Relaxed structures: Fm-3m NaF(100) on Fm-3m Cs2SnCl6(100)

5 cells of NaF(100) on 1 of Cs2SnCl6(100), with [031] along [011]; the film is strained by +1.2% and +1.2% in the plane and −0.2% along its normal. The learned potential PET-MAD placed the film on the substrate, for up to three pairs of terminations. DFT then relaxed up to 6 Å on each side of the interface, with the rest of the substrate held and the rest of the film rigid, and the same atoms of each slab alone.

The interface (24 Cl, 8 Cs, 40 F, 40 Na and 4 Sn atoms), relaxed in r2SCAN+rVV10:
116
Lattice="7.2744 0 0 0 7.2744 0 0 0 53.76" pbc="T T F"
Cl 3.633 3.631 7.289
Cs 3.63 7.272 7.484
Cl 1.907 1.899 9.772
Cl 5.361 1.898 9.768
Sn 3.636 3.632 9.756
Cl 1.911 5.366 9.772
Cl 5.363 5.363 9.765
Cl 3.64 3.636 12.209
Cs 0.003 3.636 12.348
Cs 3.639 7.272 12.406
Cl 7.272 7.273 12.513
Sn 0 0 14.97
Cl 1.734 1.734 14.97
Cl 5.541 1.734 14.97
Cl 1.734 5.541 14.97
Cl 5.541 5.541 14.97
Cl 0 0 17.422
Cs 3.637 0 17.542
Cs 0 3.637 17.542
Cl 3.637 3.637 17.662
Cl 1.904 1.904 20.114
Cl 5.371 1.904 20.114
Sn 3.637 3.637 20.114
Cl 1.904 5.371 20.114
Cl 5.371 5.371 20.114
Cl 3.637 3.639 22.569
Cs 3.638 0 22.731
Cs 0.005 3.644 22.683
Cl 0.018 7.272 22.851
Sn 7.27 0.017 25.303
Cl 5.531 1.74 25.267
Cl 1.725 1.751 25.302
Cl 1.733 5.568 25.339
Cl 5.543 5.556 25.293
Cs 7.241 3.619 27.563
Cl 7.24 0.028 27.784
Na 5.109 0.166 30.412
F 5.849 2.398 30.429
F 1.402 3.793 30.385
F 2.922 0.905 30.506
Na 0.728 1.542 30.497
Na 3.626 3.07 30.473
F 4.351 5.245 30.494
Na 2.176 6.012 30.455
Na 6.509 4.578 30.649
F 7.268 6.673 30.661
F 5.086 0.171 32.771
Na 2.909 0.886 32.769
F 0.726 1.635 32.781
Na 5.811 2.334 32.765
F 3.631 3.08 32.759
Na 1.453 3.803 32.758
F 6.536 4.514 32.842
Na 4.349 5.272 32.781
F 2.178 5.974 32.778
Na 7.272 6.719 32.847
Na 5.082 0.166 35.064
F 2.903 0.893 35.061
Na 0.724 1.629 35.065
F 5.811 2.341 35.065
Na 3.633 3.075 35.054
F 1.455 3.804 35.063
Na 6.541 4.522 35.083
F 4.358 5.259 35.068
Na 2.179 5.982 35.066
F 7.27 6.716 35.089
F 5.087 0.166 37.349
Na 2.905 0.893 37.349
F 0.722 1.62 37.349
Na 5.814 2.348 37.349
F 3.632 3.075 37.349
Na 1.45 3.803 37.349
F 6.542 4.53 37.349
Na 4.359 5.258 37.349
F 2.177 5.985 37.349
Na 7.269 6.713 37.349
Na 5.087 0.166 39.618
F 2.905 0.893 39.618
Na 0.722 1.62 39.618
F 5.814 2.348 39.618
Na 3.632 3.075 39.618
F 1.45 3.803 39.618
Na 6.542 4.53 39.618
F 4.359 5.258 39.618
Na 2.177 5.985 39.618
F 7.269 6.713 39.618
F 5.087 0.166 41.887
Na 2.905 0.893 41.887
F 0.722 1.62 41.887
Na 5.814 2.348 41.887
F 3.632 3.075 41.887
Na 1.45 3.803 41.887
F 6.542 4.53 41.887
Na 4.359 5.258 41.887
F 2.177 5.985 41.887
Na 7.269 6.713 41.887
Na 5.093 0.169 44.172
F 2.911 0.897 44.167
Na 0.729 1.624 44.172
F 5.82 2.352 44.167
Na 3.638 3.079 44.172
F 1.456 3.807 44.167
Na 6.548 4.534 44.172
F 4.366 5.262 44.167
Na 2.183 5.989 44.172
F 0.001 6.717 44.167
Na 2.905 0.892 46.439
Na 5.815 2.347 46.439
Na 1.45 3.802 46.439
Na 4.36 5.257 46.439
Na 7.27 6.712 46.439
F 5.088 0.166 46.472
F 0.723 1.621 46.472
F 3.633 3.076 46.472
F 6.543 4.53 46.472
F 2.178 5.985 46.472

The strained slab of Fm-3m NaF(100) alone (40 F and 40 Na atoms), relaxed in r2SCAN+rVV10:
80
Lattice="7.2744 0 0 0 7.2744 0 0 0 30.24" pbc="T T F"
F 2.906 0.892 7.142
F 5.816 2.347 7.142
F 1.451 3.801 7.142
F 4.36 5.256 7.142
F 7.27 6.712 7.141
Na 5.088 0.164 7.159
Na 0.723 1.62 7.158
Na 3.633 3.074 7.157
Na 6.543 4.529 7.16
Na 2.178 5.984 7.158
F 5.088 0.164 9.433
Na 2.906 0.891 9.429
F 0.723 1.619 9.433
Na 5.816 2.345 9.429
F 3.633 3.074 9.433
Na 1.451 3.8 9.429
F 6.543 4.529 9.433
Na 4.36 5.256 9.429
F 2.178 5.984 9.433
Na 7.27 6.711 9.431
Na 5.088 0.164 11.714
F 2.906 0.892 11.713
Na 0.723 1.619 11.714
F 5.816 2.347 11.713
Na 3.633 3.074 11.714
F 1.451 3.802 11.713
Na 6.543 4.529 11.715
F 4.361 5.257 11.713
Na 2.179 5.984 11.714
F 7.271 6.712 11.714
F 5.089 0.165 13.995
Na 2.907 0.892 13.995
F 0.724 1.619 13.995
Na 5.816 2.347 13.995
F 3.634 3.074 13.995
Na 1.452 3.802 13.995
F 6.544 4.529 13.995
Na 4.361 5.257 13.995
F 2.179 5.984 13.995
Na 7.271 6.712 13.995
Na 5.089 0.165 16.263
F 2.907 0.892 16.263
Na 0.724 1.619 16.263
F 5.816 2.347 16.263
Na 3.634 3.074 16.263
F 1.452 3.802 16.263
Na 6.544 4.529 16.263
F 4.361 5.257 16.263
Na 2.179 5.984 16.263
F 7.271 6.712 16.263
F 5.089 0.165 18.532
Na 2.907 0.892 18.532
F 0.724 1.619 18.532
Na 5.816 2.347 18.532
F 3.634 3.074 18.532
Na 1.452 3.802 18.532
F 6.544 4.529 18.532
Na 4.361 5.257 18.532
F 2.179 5.984 18.532
Na 7.271 6.712 18.532
Na 5.095 0.168 20.817
F 2.913 0.896 20.812
Na 0.731 1.623 20.817
F 5.822 2.351 20.812
Na 3.64 3.078 20.817
F 1.458 3.806 20.812
Na 6.55 4.533 20.817
F 4.368 5.261 20.812
Na 2.185 5.988 20.817
F 0.003 6.716 20.812
F 5.09 0.165 23.117
Na 2.907 0.891 23.084
F 0.725 1.62 23.117
Na 5.817 2.346 23.084
F 3.635 3.075 23.117
Na 1.452 3.801 23.084
F 6.545 4.529 23.117
Na 4.362 5.256 23.084
F 2.18 5.984 23.117
Na 7.272 6.711 23.084
